Relaxed structures from a DFT study of these cases:
- (1-ethyl-1,4-cyclohexadiene)(ethylbenzene)ruthenium adsorbed on a full inhibitor layer of butanal (bound by butanal → C4H7O* + ½ H2; 3.8 per nm²) on bare Ru(0001)
- the reaction [C4H7O]* + Ru(PhEt)(Et-chd) → [C4H7O]Ru(PhEt)* + Et-chd (Ru(PhEt)(Et-chd) = (1-ethyl-1,4-cyclohexadiene)(ethylbenzene)ruthenium) at a full inhibitor layer of butanal (bound by butanal → C4H7O* + ½ H2; 3.8 per nm²) on bare Ru(0001)
- the reaction Ru(PhEt)(Et-chd) → Ru(PhEt)* + Et-chd* (Ru(PhEt)(Et-chd) = (1-ethyl-1,4-cyclohexadiene)(ethylbenzene)ruthenium) at a full inhibitor layer of butanal (bound by butanal → C4H7O* + ½ H2; 3.8 per nm²) on bare Ru(0001)
- (1-ethyl-1,4-cyclohexadiene)(ethylbenzene)ruthenium adsorbed on a full inhibitor layer of butanal (bound by butanal → C4H7O* + ½ H2; 3.8 per nm²), less one molecule per cell, on bare Ru(0001)
- the reaction [C4H7O]* + Ru(PhEt)(Et-chd) → [C4H7O]Ru(PhEt)* + Et-chd (Ru(PhEt)(Et-chd) = (1-ethyl-1,4-cyclohexadiene)(ethylbenzene)ruthenium) at a full inhibitor layer of butanal (bound by butanal → C4H7O* + ½ H2; 3.8 per nm²), less one molecule per cell, on bare Ru(0001)
- the reaction Ru(PhEt)(Et-chd) → Ru(PhEt)* + Et-chd* (Ru(PhEt)(Et-chd) = (1-ethyl-1,4-cyclohexadiene)(ethylbenzene)ruthenium) at a full inhibitor layer of butanal (bound by butanal → C4H7O* + ½ H2; 3.8 per nm²), less one molecule per cell, on bare Ru(0001)

They can include metastable forms and reference structures, such as a clean host or a free molecule. Learned potentials proposed many of the starting structures, and made any amorphous part.

A slab (C28H45O5Ru101), relaxed in r2SCAN+rVV10 with the first 50 atoms held:
179
Lattice="13.485 0 0 -6.7425 11.6784 0 0 0 30" pbc="T T F"
Ru 0 1.557 6
Ru 2.697 1.557 6
Ru 5.394 1.557 6
Ru 8.091 1.557 6
Ru 10.788 1.557 6
Ru -1.349 3.893 6
Ru 1.348 3.893 6
Ru 4.045 3.893 6
Ru 6.742 3.893 6
Ru 9.439 3.893 6
Ru -2.697 6.229 6
Ru 0 6.229 6
Ru 2.697 6.229 6
Ru 5.394 6.229 6
Ru 8.091 6.229 6
Ru -4.046 8.564 6
Ru -1.349 8.564 6
Ru 1.348 8.564 6
Ru 4.045 8.564 6
Ru 6.742 8.564 6
Ru -5.394 10.9 6
Ru -2.697 10.9 6
Ru 0 10.9 6
Ru 2.697 10.9 6
Ru 5.394 10.9 6
Ru 1.348 0.779 8.126
Ru 4.045 0.779 8.126
Ru 6.742 0.779 8.126
Ru 9.439 0.779 8.126
Ru 12.136 0.779 8.126
Ru 0 3.114 8.126
Ru 2.697 3.114 8.126
Ru 5.394 3.114 8.126
Ru 8.091 3.114 8.126
Ru 10.788 3.114 8.126
Ru -1.349 5.45 8.126
Ru 1.348 5.45 8.126
Ru 4.045 5.45 8.126
Ru 6.742 5.45 8.126
Ru 9.439 5.45 8.126
Ru -2.697 7.786 8.126
Ru 0 7.786 8.126
Ru 2.697 7.786 8.126
Ru 5.394 7.786 8.126
Ru 8.091 7.786 8.126
Ru -4.046 10.121 8.126
Ru -1.349 10.121 8.126
Ru 1.348 10.121 8.126
Ru 4.045 10.121 8.126
Ru 6.742 10.121 8.126
Ru 5.386 1.554 10.244
Ru 8.099 1.554 10.248
Ru 10.793 1.556 10.233
Ru 1.348 3.887 10.238
Ru 6.734 3.888 10.247
Ru 9.442 3.882 10.248
Ru -2.705 6.245 10.236
Ru 0.005 6.225 10.247
Ru 2.691 6.241 10.234
Ru 5.4 6.244 10.235
Ru 8.097 6.223 10.231
Ru -1.349 8.571 10.227
Ru 4.058 8.57 10.25
Ru 5.373 10.896 10.221
Ru 2.697 1.542 10.271
Ru 0.002 1.553 10.27
Ru -1.346 3.876 10.259
Ru 4.044 3.884 10.254
Ru -4.041 8.578 10.276
Ru 1.356 8.565 10.255
Ru 6.748 8.572 10.258
Ru -5.397 10.892 10.273
Ru -2.696 10.907 10.257
Ru -0.008 10.901 10.251
Ru 2.695 10.903 10.255
Ru 1.344 0.719 12.319
Ru 12.147 0.737 12.294
Ru 6.754 0.771 12.29
Ru 2.684 3.096 12.294
Ru 5.415 3.147 12.301
Ru 8.098 3.142 12.263
Ru 10.78 3.097 12.325
Ru -1.371 5.427 12.255
Ru 6.777 5.444 12.292
Ru 9.44 5.437 12.258
Ru 1.356 5.463 12.304
Ru 4.026 5.461 12.261
Ru 0.031 7.766 12.297
Ru 2.688 7.816 12.277
Ru -1.344 10.092 12.325
Ru 1.369 10.124 12.283
Ru 4.057 10.092 12.289
Ru 4.044 0.77 12.412
Ru 9.42 0.76 12.375
Ru 0.021 3.073 12.37
Ru -2.68 7.726 12.361
Ru 5.35 7.724 12.402
Ru 8.134 7.732 12.367
Ru -4.031 10.136 12.37
Ru 6.655 10.172 12.405
C -1.314 8.229 14.121
C 5.442 1.838 14.241
C 1.256 3.951 14.249
H 4.129 5.35 14.223
C 6.501 6.807 14.172
H -0.274 7.677 14.166
H 6.388 1.221 14.314
O 5.578 3.134 14.342
H 2.283 3.459 14.307
O 1.247 5.254 14.345
H -1.419 5.485 14.324
H 6.669 5.678 14.256
O -1.275 9.526 14.312
Ru 7.797 9.511 14.297
C 10.385 1.546 14.375
O 10.545 2.855 14.354
O 7.659 7.478 14.432
C 9.116 0.927 14.546
C 5.194 7.252 14.533
C -2.421 7.405 14.505
H 11.288 0.928 14.566
C 4.252 1.12 14.594
C 0.152 3.101 14.555
H 8.342 1.661 14.783
H 1.386 10.711 14.809
H 1.36 1.374 14.926
H 3.451 1.808 14.871
H -0.738 3.618 14.904
H -3.091 5.399 14.906
C 4.176 6.22 14.944
C -2.176 5.998 14.972
H 3.174 6.654 14.957
H -3.218 7.929 15.03
H 5.145 8.196 15.065
H 3.115 10.677 15.083
H -0.346 1.112 15.159
C 0.447 1.841 15.324
C 2.217 11.284 15.254
H -2.942 10.888 15.468
H -1.271 11.307 15.51
C 4.472 0.046 15.631
H -4.803 11.35 16.046
H 6.192 11.049 16.061
H 5.44 5.01 16.234
C 4.476 5.519 16.271
C -5.236 10.394 16.3
C -1.601 5.936 16.388
H -0.61 6.393 16.42
C 6.839 10.231 16.357
H 3.708 4.774 16.486
H 4.242 9.684 16.62
H -1.517 4.904 16.733
C 1.943 11.461 16.747
C 0.591 2.137 16.817
C -4.429 9.363 16.841
H -3.351 9.453 16.801
H 7.774 0.368 16.901
C 4.337 0.632 17.036
H 1.402 2.849 16.996
H 4.493 6.24 17.091
H -2.253 6.476 17.079
C 6.263 9.17 17.096
H 9.507 0.31 17.237
H 3.339 1.043 17.213
H 5.053 1.446 17.184
H -0.33 2.583 17.203
H 1.807 10.496 17.238
H 0.794 1.233 17.395
C 8.476 8.265 17.448
C 4.805 9.23 17.441
H 4.406 8.224 17.587
C 7.087 8.183 17.61
H 9.107 7.476 17.841
H -2.215 11.553 17.801
H 6.655 7.355 18.161
H 4.958 11.07 18.59
C 4.595 10.048 18.72
H 3.539 10.094 18.988
H 5.144 9.603 19.552
